Relaxed structures from a DFT study of the Si-terminated fluorite CoSi2(111) / 8.2 O atoms per nm² / Si-terminated fluorite CoSi2(111) junction

They can include metastable forms and reference structures, such as a clean host or a free molecule. Learned potentials proposed many of the starting structures, and made any amorphous part.

The stack (Co42O5Si84), relaxed in r2SCAN under constraints:
131
Lattice="6.5102 0 0 -3.2551 9.3966 0 0 0 40" pbc="T T F"
Si 2.17 0 6.5
Si 5.425 1.879 6.5
Si 2.17 3.759 6.5
Si -1.085 5.638 6.5
Si 2.17 7.517 6.5
Co 0 0 7.267
Co 3.255 1.879 7.267
Co 0 3.759 7.267
Co 3.255 5.638 7.267
Co 0 7.517 7.267
Si 4.34 0 8.034
Si 1.085 1.879 8.034
Si 4.34 3.759 8.034
Si 1.085 5.638 8.034
Si -2.17 7.517 8.034
Si 0 0 9.569
Si 3.255 1.879 9.569
Si 0 3.759 9.569
Si 3.255 5.638 9.569
Si 0 7.517 9.569
Co 4.34 0 10.336
Co 1.085 1.879 10.336
Co 4.34 3.759 10.336
Co 1.085 5.638 10.336
Co -2.17 7.517 10.336
Si 2.17 0 11.103
Si 5.425 1.879 11.103
Si 2.17 3.759 11.103
Si -1.085 5.638 11.103
Si 2.17 7.517 11.103
Si 4.33 0.007 12.649
Si 1.092 1.886 12.643
Si 4.361 3.745 12.64
Si 1.098 5.655 12.637
Si -2.158 7.52 12.641
Co 2.152 0.008 13.438
Co 5.445 1.859 13.432
Co 2.184 3.777 13.374
Co -1.074 5.637 13.381
Co 2.18 7.541 13.405
Si 3.249 1.889 14.157
Si 0.007 3.763 14.152
Si 3.272 5.66 14.165
Si -0.004 7.517 14.152
Si -3.248 9.388 14.261
Si 2.123 3.741 15.64
Si 5.436 1.813 15.712
Si -1.114 5.62 15.662
Si 2.174 7.562 15.687
Si -1.088 9.362 15.745
Co 3.204 5.689 16.431
Co 0.001 7.441 16.442
Co 3.28 1.911 16.461
Co -0.056 3.65 16.48
Co 3.243 9.386 16.696
Si 4.296 3.845 17.039
Si 1.001 9.317 17.194
Si 1.161 1.871 17.277
Si -2.051 7.474 17.411
O 2.051 5.511 18.095
Si 0.644 6.399 18.206
Si 3.348 1.972 18.68
Si -0.095 3.385 18.738
O 3.723 0.258 18.863
Si 3.538 5.476 18.897
Si -2.883 9.37 18.892
O -0.225 5.12 19.094
O 4.973 2.46 19.244
O 1.115 7.299 19.546
Co 1.389 1.972 19.763
Co -2.075 7.458 19.846
Si -0.699 9.339 20.243
Si 2.36 7.437 20.673
Si 5.489 1.859 20.834
Si 2.348 3.681 20.84
Si -0.844 5.471 20.755
Co 3.464 5.542 21.212
Co -3.143 9.383 21.173
Co 0.106 7.434 21.272
Co 3.295 1.729 21.517
Co 0.187 3.607 21.531
Si 1.243 9.295 22.141
Si 4.481 3.648 22.21
Si 1.274 5.551 22.171
Si -1.985 7.481 22.192
Si 1.19 1.736 22.28
Si 0.158 7.43 23.638
Si 3.432 5.553 23.662
Si -3.104 9.302 23.652
Si 3.402 1.78 23.769
Si 0.159 3.673 23.781
Co 1.263 5.582 24.429
Co -2.01 7.434 24.418
Co 1.259 9.28 24.419
Co 1.223 1.766 24.505
Co 4.486 3.684 24.466
Si 5.558 1.784 25.238
Si 2.315 3.678 25.24
Si -0.92 5.567 25.223
Si 2.345 7.431 25.24
Si -0.913 9.288 25.234
Si 1.243 1.791 26.763
Si 4.498 3.671 26.763
Si 1.243 5.55 26.763
Si -2.013 7.429 26.763
Si 1.243 9.309 26.763
Co 5.583 1.791 27.53
Co 2.328 3.671 27.53
Co -0.927 5.55 27.53
Co 2.328 7.429 27.53
Co -0.927 9.309 27.53
Si 3.413 1.791 28.298
Si 0.158 3.671 28.298
Si 3.413 5.55 28.298
Si 0.158 7.429 28.298
Si -3.098 9.309 28.298
Si 5.583 1.791 29.832
Si 2.328 3.671 29.832
Si -0.927 5.55 29.832
Si 2.328 7.429 29.832
Si -0.927 9.309 29.832
Co 3.413 1.791 30.599
Co 0.158 3.671 30.599
Co 3.413 5.55 30.599
Co 0.158 7.429 30.599
Co -3.098 9.309 30.599
Si 1.243 1.791 31.367
Si 4.498 3.671 31.367
Si 1.243 5.55 31.367
Si -2.013 7.429 31.367
Si 1.243 9.309 31.367

The stack (Co42O5Si84), relaxed in r2SCAN under constraints:
131
Lattice="6.5102 0 0 -3.2551 9.3966 0 0 0 40" pbc="T T F"
Si 2.17 0 6.5
Si 5.425 1.879 6.5
Si 2.17 3.759 6.5
Si -1.085 5.638 6.5
Si 2.17 7.517 6.5
Co 0 0 7.267
Co 3.255 1.879 7.267
Co 0 3.759 7.267
Co 3.255 5.638 7.267
Co 0 7.517 7.267
Si 4.34 0 8.034
Si 1.085 1.879 8.034
Si 4.34 3.759 8.034
Si 1.085 5.638 8.034
Si -2.17 7.517 8.034
Si 0 0 9.569
Si 3.255 1.879 9.569
Si 0 3.759 9.569
Si 3.255 5.638 9.569
Si 0 7.517 9.569
Co 4.34 0 10.336
Co 1.085 1.879 10.336
Co 4.34 3.759 10.336
Co 1.085 5.638 10.336
Co -2.17 7.517 10.336
Si 2.17 0 11.103
Si 5.425 1.879 11.103
Si 2.17 3.759 11.103
Si -1.085 5.638 11.103
Si 2.17 7.517 11.103
Si 4.276 0.015 12.628
Si 1.09 1.893 12.615
Si 4.347 3.774 12.634
Si 1.092 5.589 12.631
Si -2.132 7.508 12.63
Co 2.14 7.486 13.341
Co 5.414 1.909 13.431
Co 2.181 3.717 13.43
Co -1.053 5.64 13.427
Co 2.15 0.036 13.571
Si 3.177 9.362 13.864
Si 3.27 5.633 14.099
Si 0.026 3.771 14.211
Si 0.022 7.52 14.201
Si 3.294 1.908 14.265
Si 2.292 7.533 15.604
Si 5.472 2 15.722
Si 2.254 3.727 15.684
Si -0.969 5.643 15.712
Si 2.408 0.074 15.863
Co 0.194 0.101 15.987
Co 3.355 5.64 16.355
Co 0.111 3.761 16.609
Co 0.157 7.535 16.589
Co 3.418 1.98 16.772
Si 4.623 0.005 16.988
Si 1.26 5.671 17.001
Si -2.129 7.586 16.983
Si 4.395 3.971 17.285
Si 1.172 1.785 17.375
Co 2.083 3.864 18.183
Co 5.467 2.347 18.422
O -2.585 7.959 18.528
O 5.186 0.255 18.552
Si 0.206 7.359 18.769
Si 3.34 2.28 19.131
Si 0.075 4.183 19.152
Si -3.078 9.353 19.208
O -0.643 5.92 19.349
O 1.617 7.154 19.568
O -0.421 8.575 19.63
Co 1.097 1.96 19.792
Si 2.332 4.086 20.602
Si 5.429 2.078 20.756
Si 2.338 0.006 20.933
Si 2.22 7.591 21.033
Si -1.029 5.739 21.057
Co 0.123 0.14 21.406
Co 3.249 1.965 21.374
Co 0.127 3.867 21.439
Co 3.365 5.784 21.731
Si 4.445 0.125 22.274
Si 1.154 2.037 22.346
Si 4.394 3.812 22.282
Si 1.162 5.733 22.336
Si -2.016 7.671 22.307
Si 0.083 0.137 23.817
Si 3.314 1.993 23.805
Si 0.079 3.862 23.836
Si 0.074 7.639 23.907
Si 3.325 5.733 23.962
Co 4.411 0.107 24.526
Co 1.158 1.995 24.6
Co 4.421 3.841 24.57
Co 1.131 5.771 24.572
Co -2.083 7.645 24.56
Si 2.25 0.129 25.379
Si 5.498 1.974 25.364
Si 2.234 3.874 25.37
Si -1.029 5.737 25.388
Si 2.254 7.644 25.384
Si 4.41 0.116 26.896
Si 1.155 1.995 26.896
Si 4.41 3.875 26.896
Si 1.155 5.754 26.896
Si -2.1 7.633 26.896
Co 2.24 0.116 27.664
Co 5.495 1.995 27.664
Co 2.24 3.875 27.664
Co -1.015 5.754 27.664
Co 2.24 7.633 27.664
Si 0.07 0.116 28.431
Si 3.325 1.995 28.431
Si 0.07 3.875 28.431
Si 3.325 5.754 28.431
Si 0.07 7.633 28.431
Si 2.24 0.116 29.965
Si 5.495 1.995 29.965
Si 2.24 3.875 29.965
Si -1.015 5.754 29.965
Si 2.24 7.633 29.965
Co 0.07 0.116 30.732
Co 3.325 1.995 30.732
Co 0.07 3.875 30.732
Co 3.325 5.754 30.732
Co 0.07 7.633 30.732
Si 4.41 0.116 31.5
Si 1.155 1.995 31.5
Si 4.41 3.875 31.5
Si 1.155 5.754 31.5
Si -2.1 7.633 31.5

The stack (Co42O5Si84), relaxed in r2SCAN under constraints:
131
Lattice="6.5102 0 0 -3.2551 9.3966 0 0 0 40" pbc="T T F"
Si 2.17 0 6.5
Si 5.425 1.879 6.5
Si 2.17 3.759 6.5
Si -1.085 5.638 6.5
Si 2.17 7.517 6.5
Co 0 0 7.267
Co 3.255 1.879 7.267
Co 0 3.759 7.267
Co 3.255 5.638 7.267
Co 0 7.517 7.267
Si 4.34 0 8.034
Si 1.085 1.879 8.034
Si 4.34 3.759 8.034
Si 1.085 5.638 8.034
Si -2.17 7.517 8.034
Si 0 0 9.569
Si 3.255 1.879 9.569
Si 0 3.759 9.569
Si 3.255 5.638 9.569
Si 0 7.517 9.569
Co 4.34 0 10.336
Co 1.085 1.879 10.336
Co 4.34 3.759 10.336
Co 1.085 5.638 10.336
Co -2.17 7.517 10.336
Si 2.17 0 11.103
Si 5.425 1.879 11.103
Si 2.17 3.759 11.103
Si -1.085 5.638 11.103
Si 2.17 7.517 11.103
Si 4.331 0.011 12.647
Si 1.078 1.893 12.643
Si 4.346 3.747 12.637
Si 1.097 5.65 12.636
Si -2.16 7.519 12.638
Co 2.151 0.014 13.418
Co 5.424 1.875 13.441
Co 2.173 3.771 13.398
Co -1.069 5.624 13.384
Co 2.182 7.539 13.407
Si 3.271 5.649 14.137
Si -0.009 7.528 14.129
Si 0.001 0.015 14.213
Si 3.241 1.891 14.174
Si 0.007 3.746 14.191
Si -1.085 5.63 15.638
Si 2.126 0.028 15.705
Si 5.441 1.893 15.73
Si 2.181 3.799 15.66
Si 2.199 7.562 15.667
Co -0.021 7.501 16.438
Co 3.204 1.938 16.517
Co 0.006 3.716 16.519
Co 3.258 5.703 16.473
Co 3.232 9.376 16.64
Si 4.297 0.021 16.99
Si 1.132 5.714 16.996
Si 4.349 3.773 17.097
Si -2.157 7.512 17.297
Si 1.025 1.861 17.371
O 0.566 4.716 18.234
Si 3.785 5.493 18.682
Si 0.008 7.694 18.688
O 0.524 9.385 18.693
Si 3.126 1.649 18.775
Si -2.963 9.306 18.88
O 1.462 7.111 19.243
O 4.431 2.278 19.526
Si 1.202 3.943 19.571
O 2.699 4.668 19.677
Co -1.891 7.347 19.766
Co 1.167 1.757 19.858
Si -1.077 9.361 20.745
Si 5.37 1.91 20.819
Si 2.054 7.402 20.785
Si -0.983 5.574 20.864
Co 3.23 9.293 21.196
Co 0.103 3.705 21.442
Co 3.283 5.58 21.445
Co -0.083 7.573 21.67
Si 1.212 1.917 22.19
Si 1.184 9.394 22.176
Si 4.455 3.748 22.305
Si 1.12 5.612 22.294
Si -2.27 7.412 22.254
Co 2.132 0.023 23.057
Si 3.331 1.955 23.819
Si 0.058 3.746 23.799
Si 3.291 5.616 23.786
Si 3.173 9.378 23.788
Si 0.068 7.403 23.885
Co 4.295 0.018 24.457
Co 1.136 1.83 24.473
Co -2.147 7.554 24.519
Co 4.406 3.762 24.56
Co 1.152 5.594 24.582
Si 5.479 1.866 25.342
Si -1.055 5.645 25.341
Si 2.194 7.519 25.331
Si 2.218 3.718 25.351
Si -1.063 9.391 25.431
Si 1.118 1.87 26.866
Si 4.373 3.749 26.866
Si 1.118 5.628 26.866
Si -2.138 7.508 26.866
Si 1.118 9.387 26.866
Co 5.458 1.87 27.633
Co 2.203 3.749 27.633
Co -1.052 5.628 27.633
Co 2.203 7.508 27.633
Co -1.052 9.387 27.633
Si 3.288 1.87 28.4
Si 0.033 3.749 28.4
Si 3.288 5.628 28.4
Si 0.033 7.508 28.4
Si -3.223 9.387 28.4
Si 5.458 1.87 29.934
Si 2.203 3.749 29.934
Si -1.052 5.628 29.934
Si 2.203 7.508 29.934
Si -1.052 9.387 29.934
Co 3.288 1.87 30.702
Co 0.033 3.749 30.702
Co 3.288 5.628 30.702
Co 0.033 7.508 30.702
Co -3.223 9.387 30.702
Si 1.118 1.87 31.469
Si 4.373 3.749 31.469
Si 1.118 5.628 31.469
Si -2.138 7.508 31.469
Si 1.118 9.387 31.469

The stack (Co42O5Si84), relaxed in r2SCAN under constraints:
131
Lattice="6.5102 0 0 -3.2551 9.3966 0 0 0 40" pbc="T T F"
Si 2.17 0 6.5
Si 5.425 1.879 6.5
Si 2.17 3.759 6.5
Si -1.085 5.638 6.5
Si 2.17 7.517 6.5
Co 0 0 7.267
Co 3.255 1.879 7.267
Co 0 3.759 7.267
Co 3.255 5.638 7.267
Co 0 7.517 7.267
Si 4.34 0 8.034
Si 1.085 1.879 8.034
Si 4.34 3.759 8.034
Si 1.085 5.638 8.034
Si -2.17 7.517 8.034
Si 0 0 9.569
Si 3.255 1.879 9.569
Si 0 3.759 9.569
Si 3.255 5.638 9.569
Si 0 7.517 9.569
Co 4.34 0 10.336
Co 1.085 1.879 10.336
Co 4.34 3.759 10.336
Co 1.085 5.638 10.336
Co -2.17 7.517 10.336
Si 2.17 0 11.103
Si 5.425 1.879 11.103
Si 2.17 3.759 11.103
Si -1.085 5.638 11.103
Si 2.17 7.517 11.103
Si 4.32 0.035 12.626
Si 1.068 1.891 12.629
Si 4.338 3.753 12.627
Si 1.088 5.613 12.623
Si -2.146 7.511 12.63
Co 2.168 3.739 13.425
Co -1.047 5.612 13.416
Co 2.133 7.523 13.352
Co 2.175 0.023 13.464
Co 5.397 1.907 13.505
Si 3.262 5.659 14.044
Si 3.235 9.381 13.986
Si 0.012 3.747 14.248
Si -0.014 7.525 14.178
Si 3.242 1.885 14.263
Si 2.16 7.554 15.614
Si 2.145 3.685 15.656
Si -1.06 5.609 15.688
Si 2.206 0.042 15.777
Si 5.34 1.973 15.814
Co -0.007 0.074 16.175
Co 3.278 5.632 16.248
Co -0.015 7.506 16.571
Co 3.166 1.938 16.791
Co 0.055 3.702 16.78
Si 1.152 5.684 16.915
Si -2.27 7.56 16.974
Si 4.374 0.029 17.087
Si 4.405 3.875 17.212
Si 0.973 1.649 17.514
Co 2.322 4.113 17.979
O 3.704 7.742 18.568
Si -0.082 7.218 18.741
O 1.65 9.379 18.65
Si 2.895 2.143 19.093
Si 0.275 3.543 19.058
Si 3.141 9.142 19.261
O -0.923 5.944 19.364
Si 2.567 5.578 19.492
O 1.418 6.902 19.584
O -0.531 8.45 19.669
Co 0.849 1.571 20.019
Co 2.039 3.691 20.561
Si 5.226 1.735 20.88
Si -1.238 5.5 20.93
Si -1.161 9.146 20.982
Si 1.931 7.407 21.206
Co 3.098 1.684 21.391
Co -0.187 3.606 21.39
Co 3.139 9.232 21.524
Co 3.173 5.583 21.596
Si 4.107 3.602 22.253
Si 0.972 5.389 22.302
Si 0.939 9.294 22.349
Si 0.968 1.823 22.353
Si -2.217 7.391 22.364
Si 3.095 1.753 23.831
Si -0.193 3.616 23.809
Si 3.107 5.5 23.908
Si -0.164 7.375 23.93
Si 3.111 9.272 23.871
Co 0.929 1.767 24.593
Co 4.177 3.6 24.582
Co 0.899 5.505 24.552
Co -2.309 7.393 24.616
Co 0.92 9.247 24.571
Si 5.266 1.737 25.375
Si 2.006 3.641 25.38
Si -1.255 5.477 25.395
Si 2.022 7.374 25.389
Si -1.243 9.286 25.398
Si 0.921 1.749 26.908
Si 4.176 3.629 26.908
Si 0.921 5.508 26.908
Si -2.334 7.387 26.908
Si 0.921 9.267 26.908
Co 5.261 1.749 27.676
Co 2.006 3.629 27.676
Co -1.249 5.508 27.676
Co 2.006 7.387 27.676
Co -1.249 9.267 27.676
Si 3.091 1.749 28.443
Si -0.164 3.629 28.443
Si 3.091 5.508 28.443
Si -0.164 7.387 28.443
Si 3.091 9.267 28.443
Si 5.261 1.749 29.977
Si 2.006 3.629 29.977
Si -1.249 5.508 29.977
Si 2.006 7.387 29.977
Si -1.249 9.267 29.977
Co 3.091 1.749 30.745
Co -0.164 3.629 30.745
Co 3.091 5.508 30.745
Co -0.164 7.387 30.745
Co 3.091 9.267 30.745
Si 0.921 1.749 31.512
Si 4.176 3.629 31.512
Si 0.921 5.508 31.512
Si -2.334 7.387 31.512
Si 0.921 9.267 31.512

The stack (Co42O5Si84), relaxed in r2SCAN under constraints:
131
Lattice="6.5102 0 0 -3.2551 9.3966 0 0 0 40" pbc="T T F"
Si 2.17 0 6.5
Si 5.425 1.879 6.5
Si 2.17 3.759 6.5
Si -1.085 5.638 6.5
Si 2.17 7.517 6.5
Co 0 0 7.267
Co 3.255 1.879 7.267
Co 0 3.759 7.267
Co 3.255 5.638 7.267
Co 0 7.517 7.267
Si 4.34 0 8.034
Si 1.085 1.879 8.034
Si 4.34 3.759 8.034
Si 1.085 5.638 8.034
Si -2.17 7.517 8.034
Si 0 0 9.569
Si 3.255 1.879 9.569
Si 0 3.759 9.569
Si 3.255 5.638 9.569
Si 0 7.517 9.569
Co 4.34 0 10.336
Co 1.085 1.879 10.336
Co 4.34 3.759 10.336
Co 1.085 5.638 10.336
Co -2.17 7.517 10.336
Si 2.17 0 11.103
Si 5.425 1.879 11.103
Si 2.17 3.759 11.103
Si -1.085 5.638 11.103
Si 2.17 7.517 11.103
Si 1.088 1.881 12.63
Si 4.346 3.749 12.63
Si 1.072 5.661 12.639
Si -2.186 7.525 12.641
Si 1.077 9.378 12.653
Co 5.428 1.858 13.402
Co 2.18 3.784 13.369
Co -1.111 5.646 13.404
Co -1.106 9.393 13.417
Co 2.174 7.52 13.462
Si 3.258 1.874 14.124
Si -0.011 3.758 14.094
Si 6.503 0.003 14.22
Si 3.263 5.653 14.216
Si -0.021 7.521 14.167
Si 2.222 3.78 15.587
Si 5.42 1.876 15.704
Si -1.142 5.595 15.694
Si -1.115 9.38 15.711
Si 2.195 7.539 15.753
Co 0.045 3.738 16.333
Co 3.222 1.922 16.384
Co -0.029 7.468 16.479
Co 3.203 9.39 16.646
Co 3.304 5.61 16.674
Si 1.067 5.606 16.866
Si 4.223 0.058 17.173
Si 1.145 1.895 17.152
Si 4.374 3.608 17.254
Si -2.172 7.504 17.382
Co 2.013 3.882 18.025
Si 0.36 0.123 18.781
O 5.139 3.286 18.837
Si -0.035 7.404 18.75
O 0.453 9.241 18.825
Si 2.953 5.884 18.954
Si 0.172 4.062 19.14
O -0.472 5.645 19.161
O 1.645 7.099 19.184
O 5.997 1.095 19.806
Co -2.025 7.867 19.916
Si 2.713 0.204 20.247
Si 5.147 2.403 20.404
Si 2.262 3.855 20.496
Si -0.971 5.798 20.848
Si 2.14 7.612 20.815
Co 3.361 5.8 21.259
Co 3.233 2.025 21.413
Co 0.075 3.86 21.428
Co 0.038 0.078 21.454
Co -0.013 7.727 21.52
Si 4.361 3.923 22.223
Si 1.161 5.764 22.191
Si 4.389 0.194 22.256
Si 1.09 2.021 22.274
Si -2.157 7.688 22.307
Si 0.048 0.163 23.742
Si 3.283 2.047 23.728
Si 0.062 3.905 23.741
Si 3.317 5.789 23.689
Si 0.057 7.681 23.784
Co 4.388 0.173 24.524
Co 1.132 2.038 24.55
Co 4.394 3.925 24.493
Co 1.166 5.797 24.484
Co -2.131 7.661 24.54
Si 2.216 0.153 25.29
Si 5.466 2.05 25.279
Si 2.226 3.917 25.284
Si -1.015 5.791 25.279
Si 2.212 7.683 25.286
Si 4.388 0.16 26.821
Si 1.133 2.04 26.821
Si 4.388 3.919 26.821
Si 1.133 5.798 26.821
Si -2.122 7.678 26.821
Co 2.218 0.16 27.588
Co 5.473 2.04 27.588
Co 2.218 3.919 27.588
Co -1.037 5.798 27.588
Co 2.218 7.678 27.588
Si 0.048 0.16 28.356
Si 3.303 2.04 28.356
Si 0.048 3.919 28.356
Si 3.303 5.798 28.356
Si 0.048 7.678 28.356
Si 2.218 0.16 29.89
Si 5.473 2.04 29.89
Si 2.218 3.919 29.89
Si -1.037 5.798 29.89
Si 2.218 7.678 29.89
Co 0.048 0.16 30.657
Co 3.303 2.04 30.657
Co 0.048 3.919 30.657
Co 3.303 5.798 30.657
Co 0.048 7.678 30.657
Si 4.388 0.16 31.425
Si 1.133 2.04 31.425
Si 4.388 3.919 31.425
Si 1.133 5.798 31.425
Si -2.122 7.678 31.425

The stack (Co44O5Si88), relaxed in r2SCAN under constraints:
137
Lattice="6.5102 0 0 -3.2551 9.3966 0 0 0 40" pbc="T T F"
Si 2.17 0 6.5
Si 5.425 1.879 6.5
Si 2.17 3.759 6.5
Si -1.085 5.638 6.5
Si 2.17 7.517 6.5
Co 0 0 7.267
Co 3.255 1.879 7.267
Co 0 3.759 7.267
Co 3.255 5.638 7.267
Co 0 7.517 7.267
Si 4.34 0 8.034
Si 1.085 1.879 8.034
Si 4.34 3.759 8.034
Si 1.085 5.638 8.034
Si -2.17 7.517 8.034
Si 0 0 9.569
Si 3.255 1.879 9.569
Si 0 3.759 9.569
Si 3.255 5.638 9.569
Si 0 7.517 9.569
Co 4.34 0 10.336
Co 1.085 1.879 10.336
Co 4.34 3.759 10.336
Co 1.085 5.638 10.336
Co -2.17 7.517 10.336
Si 2.17 0 11.103
Si 5.425 1.879 11.103
Si 2.17 3.759 11.103
Si -1.085 5.638 11.103
Si 2.17 7.517 11.103
Si 4.346 0.006 12.637
Si 1.089 1.884 12.634
Si 4.343 3.759 12.631
Si 1.074 5.641 12.639
Si -2.158 7.514 12.631
Co 5.432 1.898 13.422
Co 2.169 3.767 13.398
Co -1.101 5.629 13.441
Co 2.182 7.517 13.393
Co -1.087 9.395 13.412
Si 3.247 1.885 14.147
Si 6.505 0.005 14.157
Si 0.008 3.775 14.205
Si 3.251 5.642 14.199
Si 0.005 7.511 14.167
Si 2.138 3.8 15.62
Si 2.18 7.477 15.623
Si 2.151 0.005 15.666
Si 5.447 1.898 15.666
Si -1.084 5.636 15.712
Co 3.258 1.902 16.508
Co 0.038 7.506 16.476
Co 3.23 9.393 16.52
Co 0.113 3.799 16.562
Co 3.269 5.643 16.613
Si 1.047 9.377 17.035
Si 4.283 3.774 17.073
Si -2.083 7.534 17.126
Si 1.07 1.817 17.2
Si 0.726 5.776 17.822
Co 2.283 7.572 18.02
Co 2.176 3.792 18.091
O -0.998 3.568 18.179
Si 3.153 1.805 18.697
Si -3.145 9.322 18.867
Si 3.138 5.721 18.965
O -0.219 5.837 19.196
O 4.518 1.655 19.596
Co 1.209 1.758 19.629
Si -0.717 2.68 19.551
O 0.175 8.38 19.976
Si 1.762 7.861 20.268
Si 2.038 3.835 20.37
Si -1.332 5.657 20.356
O 5.151 3.897 20.543
Si 2.345 0.066 20.564
Co -3.117 9.381 21.166
Si 1.155 2.044 22.024
Si 1.207 5.797 21.955
Si -2.054 7.65 22.137
Si 4.547 3.814 22.211
Si 4.46 0.224 22.298
Co 2.329 3.913 22.574
Co -0.961 5.828 22.615
Co 2.261 7.675 22.611
Co 2.262 0.171 22.759
Co 5.579 1.971 22.938
Si 0.155 3.93 23.522
Si 3.347 5.797 23.486
Si 0.122 7.661 23.542
Si 3.33 2.051 23.567
Si 0.138 0.112 23.655
Si 2.288 3.919 25.029
Si -0.964 5.795 25.021
Si 2.282 7.654 25.038
Si 2.28 0.154 25.11
Si 5.543 2.036 25.169
Co 3.35 2.053 25.831
Co 0.127 3.939 25.796
Co 3.371 5.788 25.769
Co 0.123 7.666 25.808
Co 0.108 0.126 25.87
Si 4.438 0.157 26.605
Si 1.184 2.042 26.609
Si 4.457 3.933 26.594
Si 1.21 5.798 26.602
Si -2.045 7.642 26.598
Si 0.115 0.157 28.131
Si 3.37 2.036 28.131
Si 0.115 3.915 28.131
Si 3.37 5.795 28.131
Si 0.115 7.674 28.131
Co 4.455 0.157 28.898
Co 1.2 2.036 28.898
Co 4.455 3.915 28.898
Co 1.2 5.795 28.898
Co -2.055 7.674 28.898
Si 2.285 0.157 29.665
Si 5.541 2.036 29.665
Si 2.285 3.915 29.665
Si -0.97 5.795 29.665
Si 2.285 7.674 29.665
Si 4.455 0.157 31.2
Si 1.2 2.036 31.2
Si 4.455 3.915 31.2
Si 1.2 5.795 31.2
Si -2.055 7.674 31.2
Co 2.285 0.157 31.967
Co 5.541 2.036 31.967
Co 2.285 3.915 31.967
Co -0.97 5.795 31.967
Co 2.285 7.674 31.967
Si 0.115 0.157 32.734
Si 3.37 2.036 32.734
Si 0.115 3.915 32.734
Si 3.37 5.795 32.734
Si 0.115 7.674 32.734

The stack (Co43O5Si86), relaxed in r2SCAN under constraints:
134
Lattice="6.5102 0 0 -3.2551 9.3966 0 0 0 40" pbc="T T F"
Si 2.17 0 6.5
Si 5.425 1.879 6.5
Si 2.17 3.759 6.5
Si -1.085 5.638 6.5
Si 2.17 7.517 6.5
Co 0 0 7.267
Co 3.255 1.879 7.267
Co 0 3.759 7.267
Co 3.255 5.638 7.267
Co 0 7.517 7.267
Si 4.34 0 8.034
Si 1.085 1.879 8.034
Si 4.34 3.759 8.034
Si 1.085 5.638 8.034
Si -2.17 7.517 8.034
Si 0 0 9.569
Si 3.255 1.879 9.569
Si 0 3.759 9.569
Si 3.255 5.638 9.569
Si 0 7.517 9.569
Co 4.34 0 10.336
Co 1.085 1.879 10.336
Co 4.34 3.759 10.336
Co 1.085 5.638 10.336
Co -2.17 7.517 10.336
Si 2.17 0 11.103
Si 5.425 1.879 11.103
Si 2.17 3.759 11.103
Si -1.085 5.638 11.103
Si 2.17 7.517 11.103
Si 4.334 0.017 12.64
Si 1.076 1.855 12.642
Si 4.349 3.765 12.631
Si 1.088 5.646 12.624
Si -2.17 7.544 12.643
Co 5.407 1.887 13.435
Co 2.16 3.741 13.373
Co -1.061 5.665 13.4
Co 2.148 7.542 13.405
Co -1.065 9.391 13.463
Si 3.255 5.65 14.037
Si 0.004 0.007 14.158
Si 3.253 1.869 14.211
Si -0.019 3.763 14.159
Si 0.005 7.532 14.24
Si 2.124 3.678 15.575
Si 5.415 1.876 15.724
Si -1.088 5.672 15.668
Si 2.188 7.55 15.691
Si -1.05 9.387 15.782
Co 3.228 5.573 16.238
Co -0.029 3.78 16.524
Co -3.213 9.382 16.46
Co 3.234 1.907 16.627
Co 0.024 7.502 16.727
Si 1.14 5.657 16.931
Si 4.329 3.829 17.079
Si 4.355 0.016 17.2
Si -2.23 7.387 17.158
Si 1.048 1.891 17.269
Co 2.118 3.914 17.908
Si -0.076 0.43 18.731
O 4.759 0.211 18.842
Si -0.212 3.94 18.822
O 4.062 6.841 18.782
Si 3.172 2.101 18.974
Si 0.319 7.087 18.96
Co 0.915 2.253 19.635
Si 3.326 4.587 19.603
O -0.246 5.542 19.61
O 1.7 7.121 19.833
Si -2.416 8.116 19.865
O -0.648 8.182 19.897
Co 4.823 3.024 20.48
Si 5.991 1.128 21.319
Si 2.515 2.817 21.312
Si -0.625 4.993 21.336
Si 2.28 6.761 21.379
Si -0.566 8.568 21.645
Co 3.578 4.854 21.787
Co -2.844 8.522 22.003
Co 3.753 1.115 22.118
Co 0.398 3.044 22.059
Co 0.328 6.706 22.574
Si 1.518 1.084 22.843
Si -1.887 6.657 22.753
Si 4.779 3.014 22.878
Si 1.554 4.816 22.866
Si 1.577 8.628 22.909
Si 3.758 4.835 24.298
Si 3.793 1.095 24.408
Si 0.526 2.976 24.375
Si -2.724 8.608 24.37
Si 0.648 6.748 24.699
Co -1.58 6.698 25.016
Co 1.615 1.083 25.127
Co 4.857 3.004 25.131
Co 1.662 4.825 25.168
Co 1.663 8.647 25.202
Si 5.97 1.139 25.921
Si 2.708 2.942 25.928
Si -0.539 4.829 25.942
Si 2.796 6.729 25.938
Si -0.56 8.621 25.933
Si 1.641 1.096 27.458
Si 4.896 2.975 27.458
Si 1.641 4.855 27.458
Si -1.614 6.734 27.458
Si 1.641 8.613 27.458
Co 5.981 1.096 28.226
Co 2.726 2.975 28.226
Co -0.529 4.855 28.226
Co 2.726 6.734 28.226
Co -0.529 8.613 28.226
Si 3.811 1.096 28.993
Si 0.556 2.975 28.993
Si 3.811 4.855 28.993
Si 0.556 6.734 28.993
Si -2.699 8.613 28.993
Si 5.981 1.096 30.527
Si 2.726 2.975 30.527
Si -0.529 4.855 30.527
Si 2.726 6.734 30.527
Si -0.529 8.613 30.527
Co 3.811 1.096 31.295
Co 0.556 2.975 31.295
Co 3.811 4.855 31.295
Co 0.556 6.734 31.295
Co -2.699 8.613 31.295
Si 1.641 1.096 32.062
Si 4.896 2.975 32.062
Si 1.641 4.855 32.062
Si -1.614 6.734 32.062
Si 1.641 8.613 32.062
